Relaxed structures: P4/nmm BaZrN2(001) on F-43m InAs(110)

3 cells of BaZrN2(001) on 2 of InAs(110), with [100] along [1-10]; the film is strained by +3.4% and −2.5% in the plane and −0.2% along its normal. The learned potential PET-MAD placed the film on the substrate, for up to three pairs of terminations. DFT then relaxed up to 6 Å on each side of the interface, with the rest of the substrate held and the rest of the film rigid, and the same atoms of each slab alone.

The interface (22 As, 18 Ba, 22 In, 36 N and 18 Zr atoms), relaxed in r2SCAN+rVV10:
116
Lattice="4.3047 0 0 0 12.1754 0 0 0 60.48" pbc="T T F"
As 2.158 1.722 6.654
As 2.158 7.81 6.654
In 0.003 0.433 7.387
In 0.003 6.521 7.387
In 2.162 3.034 8.966
In 2.162 9.122 8.966
As 0.009 4.554 9.088
As 0.009 10.642 9.088
In 0.003 0.021 11.24
As 2.156 1.553 11.181
In 0.003 6.109 11.24
As 2.156 7.641 11.181
In 2.152 3.044 13.357
As 0 4.566 13.357
In 2.152 9.132 13.357
As 0 10.653 13.357
In 0 0 15.51
As 2.152 1.522 15.51
In 0 6.088 15.51
As 2.152 7.61 15.51
In 2.152 3.044 17.662
As 0 4.566 17.662
In 2.152 9.132 17.662
As 0 10.653 17.662
In 0 0 19.814
As 2.152 1.522 19.814
In 0 6.088 19.814
As 2.152 7.61 19.814
In 2.152 3.044 21.967
As 0 4.566 21.967
In 2.152 9.132 21.967
As 0 10.653 21.967
In 4.299 0.07 24.048
As 2.147 7.477 24.013
As 2.147 1.599 24.154
In 4.299 5.966 24.258
In 2.143 8.998 26.107
As 4.295 10.517 26.057
In 2.142 3.207 26.284
As 4.293 4.709 26.64
In 4.293 0.252 27.754
As 2.14 1.552 28.392
As 2.139 7.846 28.395
In 4.291 6.515 29.039
Ba 2.136 3.906 30.898
N 4.289 6.134 31.181
Ba 2.139 0.138 31.288
Ba 2.136 8.502 31.385
N 4.288 2.235 31.548
N 4.288 10.381 31.585
Zr 4.288 6.189 33.242
Zr 4.288 2.234 33.486
Zr 4.288 10.322 33.526
N 2.136 6.243 33.861
N 2.136 2.231 34.103
N 2.136 10.28 34.124
N 4.288 8.191 34.188
N 4.288 0.182 34.322
N 4.288 4.3 34.28
Zr 2.136 0.18 34.899
Zr 2.136 4.264 34.86
Zr 2.136 8.224 34.858
N 2.136 0.163 36.858
N 2.136 4.221 36.858
N 2.136 8.28 36.858
Ba 4.288 2.193 37.038
Ba 4.288 6.251 37.038
Ba 4.288 10.31 37.038
Ba 2.136 0.164 39.584
Ba 2.136 4.222 39.584
Ba 2.136 8.281 39.584
N 4.288 2.192 39.764
N 4.288 6.251 39.764
N 4.288 10.309 39.764
Zr 4.288 2.193 41.754
Zr 4.288 6.251 41.754
Zr 4.288 10.31 41.754
N 2.136 2.192 42.373
N 2.136 6.251 42.373
N 2.136 10.309 42.373
N 4.288 0.163 42.596
N 4.288 4.222 42.596
N 4.288 8.28 42.596
Zr 2.135 0.163 43.214
Zr 2.135 4.222 43.214
Zr 2.135 8.28 43.214
N 2.136 0.163 45.205
N 2.136 4.221 45.205
N 2.136 8.28 45.205
Ba 4.288 2.193 45.385
Ba 4.288 6.251 45.385
Ba 4.288 10.31 45.385
Ba 2.136 0.164 47.93
Ba 2.136 4.222 47.93
Ba 2.136 8.281 47.93
N 4.288 2.192 48.111
N 4.288 6.251 48.111
N 4.288 10.309 48.111
Zr 4.287 2.192 50.096
Zr 4.287 6.25 50.096
Zr 4.287 10.309 50.096
N 2.134 2.189 50.68
N 2.134 6.248 50.68
N 2.134 10.306 50.68
N 4.29 0.159 50.95
N 4.29 4.218 50.95
N 4.29 8.276 50.95
Zr 2.136 0.161 51.542
Zr 2.136 4.219 51.542
Zr 2.136 8.278 51.542
N 2.13 0.157 53.514
N 2.13 4.215 53.514
N 2.13 8.274 53.514
Ba 4.296 2.191 53.843
Ba 4.296 6.249 53.843
Ba 4.296 10.308 53.843

The strained slab of P4/nmm BaZrN2(001) alone (18 Ba, 36 N and 18 Zr atoms), relaxed in r2SCAN+rVV10:
72
Lattice="4.3047 0 0 0 12.1754 0 0 0 35.84" pbc="T T F"
Ba 2.197 0.134 6.647
Ba 2.2 4.192 6.648
Ba 2.201 8.25 6.647
N 4.25 2.168 6.895
N 4.249 6.227 6.895
N 4.25 10.285 6.895
Zr 4.289 2.166 8.864
Zr 4.289 6.225 8.864
Zr 4.289 10.283 8.864
N 2.134 2.167 9.47
N 2.134 6.225 9.469
N 2.134 10.283 9.47
N 4.283 0.137 9.715
N 4.283 4.196 9.715
N 4.283 8.254 9.715
Zr 2.134 0.137 10.318
Zr 2.134 4.196 10.318
Zr 2.134 8.254 10.318
N 2.131 0.136 12.303
N 2.131 4.195 12.303
N 2.131 8.253 12.303
Ba 4.284 2.167 12.483
Ba 4.284 6.225 12.483
Ba 4.284 10.284 12.483
Ba 2.132 0.138 15.028
Ba 2.132 4.196 15.028
Ba 2.132 8.255 15.028
N 4.283 2.166 15.209
N 4.283 6.225 15.209
N 4.283 10.283 15.209
Zr 4.284 2.167 17.199
Zr 4.284 6.225 17.199
Zr 4.284 10.284 17.199
N 2.131 2.166 17.818
N 2.131 6.225 17.818
N 2.131 10.283 17.818
N 4.283 0.137 18.041
N 4.283 4.196 18.041
N 4.283 8.254 18.041
Zr 2.131 0.137 18.659
Zr 2.131 4.196 18.659
Zr 2.131 8.254 18.659
N 2.131 0.136 20.649
N 2.131 4.195 20.649
N 2.131 8.253 20.649
Ba 4.284 2.167 20.829
Ba 4.284 6.225 20.829
Ba 4.284 10.284 20.829
Ba 2.132 0.138 23.375
Ba 2.132 4.196 23.375
Ba 2.132 8.255 23.375
N 4.283 2.166 23.555
N 4.283 6.225 23.555
N 4.283 10.283 23.555
Zr 4.283 2.166 25.541
Zr 4.283 6.224 25.541
Zr 4.283 10.283 25.541
N 2.13 2.163 26.125
N 2.13 6.222 26.125
N 2.13 10.28 26.125
N 4.286 0.133 26.395
N 4.286 4.192 26.395
N 4.286 8.25 26.395
Zr 2.132 0.135 26.986
Zr 2.132 4.193 26.986
Zr 2.132 8.252 26.986
N 2.126 0.131 28.959
N 2.126 4.189 28.959
N 2.126 8.248 28.959
Ba 4.292 2.165 29.287
Ba 4.292 6.223 29.287
Ba 4.292 10.282 29.287
